Relaxed structures from a DFT study of the midpoint of the slip by 1/6[11-2] on (111) in a random fcc Cu0.5Au0.5 alloy

They can include metastable forms and reference structures, such as a clean host or a free molecule. Learned potentials proposed many of the starting structures, and made any amorphous part.

The alloy (36 Au and 36 Cu atoms), relaxed in r2SCAN with the slip held at 50% of its length:
72
Lattice="8.2524 -4.7645 0 0 9.529 0 -0.6877 0.397 13.534" pbc="T T T"
Au 6.215 -3.485 1.094
Au 7.515 3.577 1.069
Au 6.226 1.133 1.213
Cu 1.932 3.529 1.236
Au 4.537 3.691 1.233
Cu 7.63 -1.246 1.31
Cu 0.701 1.241 1.251
Cu 3.254 1.249 1.267
Cu 0.782 5.921 1.301
Au 4.692 -1.197 1.382
Cu 3.291 5.989 1.426
Au 1.975 -1.135 1.461
Au 0.867 4.378 3.431
Au 7.649 -2.819 3.469
Cu 2.019 1.895 3.451
Au 4.579 1.935 3.501
Au 7.737 2.095 3.492
Cu 3.41 4.433 3.51
Au 6.123 4.396 3.465
Cu 4.68 6.747 3.548
Cu 0.793 -0.366 3.645
Cu 3.354 -0.439 3.63
Au 6.119 -0.436 3.581
Cu 2.149 6.768 3.603
Cu 4.704 0.343 5.75
Cu 2.151 0.398 5.653
Cu 3.424 2.81 5.687
Au 4.669 5.131 5.711
Cu 2.077 5.231 5.719
Cu 0.82 7.564 5.71
Cu 3.359 7.589 5.677
Au 7.688 -4.406 5.827
Au 7.612 0.416 5.767
Au 6.059 2.684 5.85
Au 0.899 2.765 5.83
Au 6.001 -1.992 5.881
Au 3.474 1.336 7.846
Au 2.132 -1.051 7.891
Cu 6.222 1.124 8.012
Cu 2.143 3.623 8.007
Cu 4.826 3.629 8.003
Au 0.773 5.95 7.98
Au 3.621 6.069 8.016
Cu 6.255 -3.591 8.086
Au 7.531 -1.237 8.079
Cu 4.837 -1.07 8.108
Cu 0.746 1.233 8.055
Au 7.547 3.558 8.088
Cu 2.123 1.918 10.136
Au 4.923 1.876 10.139
Cu 6.2 -0.463 10.235
Cu 0.769 -0.364 10.176
Cu 3.469 -0.404 10.174
Au 3.519 4.39 10.229
Au 7.665 -2.833 10.337
Cu 4.92 -2.697 10.261
Cu 7.587 1.896 10.261
Au 2.083 6.861 10.3
Au 0.765 4.331 10.373
Au 6.296 4.334 10.392
Cu 6.247 -1.996 12.4
Au 4.768 0.25 12.386
Au 1.9 0.449 12.411
Cu 6.088 2.681 12.42
Cu 7.498 -4.202 12.548
Au 3.326 2.79 12.452
Cu 4.903 5.05 12.478
Au 0.503 7.599 12.508
Au 7.568 0.318 12.634
Cu 0.623 2.777 12.629
Au 3.528 7.282 12.566
Cu 2.016 5.133 12.698

The alloy (36 Au and 36 Cu atoms), relaxed in r2SCAN with the slip held at 50% of its length:
72
Lattice="8.2524 -4.7645 0 0 9.529 0 0 -0.7941 13.5384" pbc="T T T"
Au 6.844 -3.897 1.13
Cu 0.021 3.14 1.145
Cu 2.654 3.212 1.059
Au 5.39 -1.596 1.241
Au 6.864 0.752 1.199
Cu 1.378 0.919 1.164
Cu 3.95 0.861 1.157
Au 5.299 3.226 1.206
Au 8.227 3.199 1.204
Cu 1.45 5.477 1.177
Cu 3.991 5.523 1.25
Au 2.681 -1.552 1.395
Au 1.529 3.173 3.333
Cu 2.705 0.679 3.431
Au 6.824 -1.625 3.522
Au 0.093 0.738 3.485
Au 5.25 0.771 3.491
Au 6.796 3.206 3.546
Cu 4.07 3.263 3.494
Cu 2.829 5.616 3.495
Cu 5.363 5.58 3.478
Au 0.19 5.674 3.484
Cu 4.081 -1.666 3.629
Cu 1.495 7.942 3.685
Cu 2.868 -0.774 5.64
Cu 2.739 4.047 5.639
Cu 4.034 6.383 5.636
Cu 5.41 -0.847 5.733
Cu 4.119 1.621 5.681
Au 5.33 3.946 5.714
Au 0.03 3.967 5.737
Cu 1.509 6.363 5.699
Au 1.597 1.587 5.805
Au 6.677 -3.188 5.852
Au 6.754 1.489 5.869
Au 0.145 8.703 5.865
Au 4.182 0.148 7.846
Au 1.455 4.752 7.922
Au 2.817 7.302 7.855
Cu 6.912 -0.078 8.017
Cu 2.846 2.433 7.98
Cu 5.521 2.447 8.01
Au 4.3 4.886 7.996
Au 8.2 -2.451 8.063
Cu 5.521 -2.268 8.094
Cu 1.444 0.062 8.068
Au 8.229 2.369 8.114
Cu 6.932 4.736 8.092
Cu 2.816 0.733 10.144
Cu 6.868 -1.663 10.228
Cu 4.163 -1.576 10.167
Au 5.616 0.703 10.157
Au 4.223 3.218 10.22
Cu 0.015 5.442 10.218
Au 2.761 5.676 10.222
Cu 1.472 8.003 10.166
Au 1.474 3.107 10.292
Cu 5.601 5.64 10.251
Au 0.07 0.733 10.365
Au 6.989 3.127 10.445
Au 5.464 -0.882 12.403
Au 2.616 -0.759 12.42
Au 1.225 6.362 12.418
Cu 6.884 -3.236 12.451
Cu 6.791 1.541 12.534
Au 4.007 1.636 12.452
Au 0.024 3.851 12.504
Cu 5.54 3.929 12.508
Au 4.175 6.152 12.493
Cu 1.303 1.551 12.594
Cu 2.715 3.957 12.576
Cu 8.223 4.028 12.583

The alloy (36 Au and 36 Cu atoms), relaxed in r2SCAN with the slip held at 50% of its length:
72
Lattice="8.2524 -4.7645 0 0 9.529 0 0.6877 0.397 13.5461" pbc="T T T"
Au 6.84 -3.868 1.038
Cu 1.389 0.872 1.147
Cu 2.639 3.147 1.079
Au 8.209 3.25 1.069
Cu 1.441 5.527 1.105
Cu 8.295 -1.594 1.165
Cu 3.975 0.818 1.208
Au 6.855 0.793 1.247
Au 5.266 3.21 1.216
Au 5.414 -1.579 1.282
Cu 3.997 5.51 1.26
Au 2.684 7.943 1.276
Au 1.59 3.982 3.248
Cu 2.675 1.512 3.31
Au 8.313 -3.163 3.368
Au 6.837 3.972 3.392
Cu 5.38 6.317 3.39
Cu 2.896 6.352 3.432
Au 0.249 6.454 3.372
Cu 1.447 8.821 3.418
Cu 3.963 -0.852 3.477
Cu 4.156 4.036 3.546
Au 6.746 -0.841 3.593
Au 5.227 1.525 3.596
Cu 2.173 7.567 5.532
Cu 4.721 -1.967 5.558
Cu 3.561 0.436 5.563
Cu 3.406 5.255 5.643
Au 2.293 2.787 5.735
Au 0.67 5.117 5.705
Au 6.006 5.129 5.674
Au 0.853 0.369 5.761
Au 7.465 2.697 5.836
Cu 4.828 2.832 5.814
Cu 6.111 0.347 5.871
Au 7.376 -2.035 5.96
Au 3.503 -1.06 7.756
Au 4.825 1.32 7.916
Au 2.137 5.965 7.881
Cu 7.588 1.13 8.004
Cu 2.12 1.25 8.02
Cu 3.506 3.627 7.986
Cu 6.214 3.613 7.999
Au 5.006 6.06 7.974
Cu 7.642 -3.612 8.102
Cu 6.211 -1.076 8.142
Au 0.677 3.532 8.075
Au 0.679 8.354 8.065
Cu 2.171 -0.333 10.115
Cu 6.288 -2.715 10.249
Cu 7.554 -0.473 10.243
Cu 4.847 -0.386 10.182
Cu 3.475 1.941 10.153
Au 6.308 1.879 10.179
Au 4.905 4.389 10.212
Cu 0.702 6.632 10.167
Au 3.481 6.877 10.178
Au 0.758 1.929 10.341
Au 2.154 4.329 10.308
Au 7.678 4.307 10.412
Au 1.92 7.549 12.338
Cu 7.579 -2.015 12.421
Au 6.143 0.314 12.448
Au 3.302 0.437 12.389
Cu 0.668 0.479 12.52
Cu 7.469 2.722 12.516
Au 4.685 2.82 12.466
Au 0.696 5.059 12.523
Cu 6.225 5.083 12.496
Au 4.888 7.321 12.494
Cu 1.983 2.755 12.594
Cu 3.41 5.135 12.587

The alloy (36 Au and 36 Cu atoms), relaxed in r2SCAN with the slip held at 50% of its length:
72
Lattice="8.2524 -4.7645 0 0 9.529 0 -0.6877 0.397 13.5289" pbc="T T T"
Au 6.842 -3.873 1.061
Cu 1.404 0.865 1.145
Cu 0.051 3.146 1.147
Cu 2.647 3.155 1.097
Cu 1.419 5.525 1.116
Au -0.047 8.025 1.119
Au 5.396 -1.599 1.246
Cu 3.973 0.819 1.174
Au 6.871 0.789 1.187
Au 5.291 3.24 1.185
Cu 3.975 5.525 1.263
Au 2.675 7.941 1.294
Cu 2.72 1.529 3.32
Au 1.552 3.983 3.266
Au 0.11 1.554 3.354
Cu 4.098 4.046 3.432
Cu 5.352 6.339 3.445
Au 0.175 6.462 3.414
Au 6.787 -0.865 3.469
Cu 1.5 -0.753 3.466
Cu 4.048 -0.848 3.478
Au 5.272 1.513 3.451
Au 6.768 4.027 3.477
Cu 2.846 6.363 3.458
Cu 2.885 0.011 5.476
Cu 1.569 7.134 5.55
Cu 4.058 -2.266 5.561
Cu 4.104 2.417 5.558
Au 0.046 4.756 5.62
Cu 2.697 4.811 5.577
Au 6.72 -2.43 5.737
Au 0.197 -0.095 5.703
Au 5.272 4.782 5.744
Cu 5.373 -0.02 5.751
Au 6.736 2.3 5.79
Au 1.554 2.369 5.755
Au 2.161 -1.065 7.788
Au 3.511 1.305 7.802
Au 3.631 5.967 7.804
Au 0.732 6.009 7.914
Au 7.517 -1.191 8.041
Cu 4.856 -1.148 7.994
Cu 6.197 1.132 8.033
Cu 4.88 3.549 7.992
Cu 2.122 3.622 7.995
Cu 6.238 -3.547 8.114
Cu 0.729 1.274 8.058
Au 7.531 3.666 8.1
Cu 3.496 -0.397 10.112
Cu 0.805 -0.33 10.128
Cu 2.129 1.924 10.11
Cu 4.889 -2.71 10.188
Cu 6.155 -0.482 10.205
Au 4.897 1.891 10.158
Cu 7.561 1.863 10.181
Au 3.542 4.417 10.168
Au 2.122 6.865 10.156
Au 7.632 -2.826 10.326
Au 0.792 4.315 10.285
Au 6.299 4.316 10.44
Au 0.54 7.549 12.338
Cu 6.193 -2.032 12.399
Au 4.769 0.304 12.397
Au 1.94 0.436 12.376
Au 3.306 2.834 12.437
Cu 7.559 -4.279 12.526
Au 7.579 0.277 12.484
Cu 6.097 2.721 12.504
Cu 4.84 5.107 12.48
Au 3.497 7.328 12.464
Cu 0.62 2.748 12.576
Cu 2.028 5.139 12.578

The alloy (36 Au and 36 Cu atoms), relaxed in r2SCAN with the slip held at 50% of its length:
72
Lattice="8.2524 -4.7645 0 0 9.529 0 0 -0.7941 13.5303" pbc="T T T"
Au 6.829 -3.867 1.002
Cu 1.389 0.864 1.123
Cu 0.059 3.141 1.122
Cu 2.644 3.141 1.06
Au 5.278 3.225 1.106
Au 8.206 3.274 1.092
Cu 1.434 5.521 1.107
Cu 3.961 0.824 1.157
Au 6.903 0.793 1.179
Au 2.676 -1.589 1.331
Au 5.398 -1.581 1.277
Cu 3.975 5.52 1.272
Au 1.556 3.982 3.249
Cu 2.7 1.508 3.314
Au 0.08 1.562 3.32
Cu 5.363 -3.175 3.429
Au 5.249 1.523 3.409
Cu 4.096 4.023 3.377
Au 6.778 4.01 3.38
Au 0.21 6.465 3.408
Cu 4.033 -0.85 3.53
Au 6.808 -0.841 3.476
Cu 1.495 -0.748 3.495
Cu 2.858 6.362 3.489
Cu 4.049 -2.341 5.605
Cu 2.837 -0.017 5.563
Cu 4.101 2.425 5.559
Au 0.055 4.764 5.64
Cu 2.749 4.829 5.575
Au 5.332 4.759 5.605
Cu 1.546 7.182 5.613
Cu 5.389 -0.061 5.65
Au 0.132 -0.043 5.669
Au 6.757 2.288 5.707
Au 1.567 2.363 5.681
Au 6.698 -2.381 5.783
Au 4.16 0.983 7.727
Cu 6.904 0.748 7.847
Cu 2.831 3.248 7.8
Cu 5.568 3.23 7.84
Au 1.434 5.543 7.847
Cu 6.925 -4 7.925
Au 2.846 -1.456 7.885
Cu 1.432 0.835 7.899
Au 8.25 3.194 7.944
Au 8.188 -1.656 8.031
Cu 5.512 -1.467 8.023
Au 4.309 5.605 7.971
Au 5.586 0.638 10.085
Cu 2.805 0.701 10.087
Au 4.263 3.28 10.067
Cu 0 5.437 10.13
Cu 4.166 -1.606 10.221
Au 0.046 0.792 10.201
Au 1.54 3.123 10.25
Au 2.755 5.706 10.232
Cu 1.445 8.035 10.18
Cu 6.845 -1.673 10.255
Cu 5.607 5.633 10.27
Au 7.007 3.073 10.366
Au 3.981 1.657 12.34
Cu 6.905 -3.218 12.374
Au 5.466 -0.864 12.429
Au 2.63 -0.762 12.407
Cu 5.536 3.909 12.409
Au 1.194 6.358 12.359
Cu 8.235 -5.465 12.452
Cu 1.299 1.535 12.526
Cu 6.765 1.526 12.464
Au 0.037 3.838 12.464
Au 4.196 6.139 12.51
Cu 2.726 3.949 12.571

The alloy (36 Au and 36 Cu atoms), relaxed in r2SCAN with the slip held at 50% of its length:
72
Lattice="8.2524 -4.7645 0 0 9.529 0 0.6877 0.397 13.5538" pbc="T T T"
Au 6.849 -3.878 0.984
Cu 2.615 3.152 1.047
Cu 8.303 -1.654 1.137
Cu 3.962 0.805 1.141
Cu 1.394 0.852 1.072
Au 8.218 3.266 1.125
Cu 1.453 5.524 1.143
Au 5.39 -1.603 1.163
Au 6.867 0.802 1.195
Au 5.274 3.246 1.154
Cu 3.992 5.56 1.168
Au 2.686 7.957 1.275
Au 8.354 -3.225 3.313
Cu 2.708 1.514 3.281
Au 1.547 3.975 3.259
Au 6.794 -0.866 3.428
Au 5.253 1.537 3.432
Au 6.799 4.007 3.395
Cu 4.083 4.064 3.351
Cu 2.845 6.37 3.431
Cu 5.359 6.356 3.363
Au 0.188 6.451 3.423
Cu 4.044 -0.836 3.455
Cu 1.504 8.769 3.482
Cu 2.857 0.01 5.499
Cu 4.05 7.202 5.518
Cu 5.403 -0.065 5.616
Au 8.286 0.007 5.641
Cu 4.096 2.439 5.57
Au 5.335 4.74 5.566
Cu 2.739 4.846 5.561
Cu 1.53 7.174 5.586
Au 6.697 -2.412 5.715
Au 1.574 2.361 5.668
Au 8.397 4.703 5.707
Au 6.75 2.291 5.77
Au 4.177 0.948 7.702
Cu 2.818 3.231 7.826
Au 4.282 5.658 7.846
Au 2.824 8.093 7.759
Au 8.2 -1.659 7.923
Cu 5.524 -1.481 7.933
Cu 6.937 0.72 7.91
Cu 1.44 0.835 7.92
Cu 5.526 3.248 7.884
Cu 6.936 5.519 7.928
Au 1.447 5.574 7.859
Au 8.247 3.18 8.029
Cu 4.199 -0.761 10.019
Au 5.606 1.481 9.999
Cu 2.788 1.553 9.983
Cu 5.63 6.369 10.033
Cu 6.826 -0.893 10.099
Au 4.148 3.937 10.058
Cu 1.522 8.814 10.117
Au 8.32 -3.241 10.209
Au 1.377 3.933 10.176
Au 2.884 6.454 10.167
Cu 8.314 1.561 10.258
Au 6.959 3.934 10.33
Au 3.273 0.415 12.305
Au 4.851 7.407 12.276
Cu 7.58 -2.001 12.393
Au 6.229 0.364 12.391
Cu 8.842 5.131 12.429
Au 1.909 7.533 12.421
Cu 1.963 2.684 12.5
Au 4.689 2.806 12.466
Cu 6.151 5.151 12.469
Cu 7.491 2.758 12.55
Au 0.785 5.026 12.581
Cu 3.457 5.152 12.556
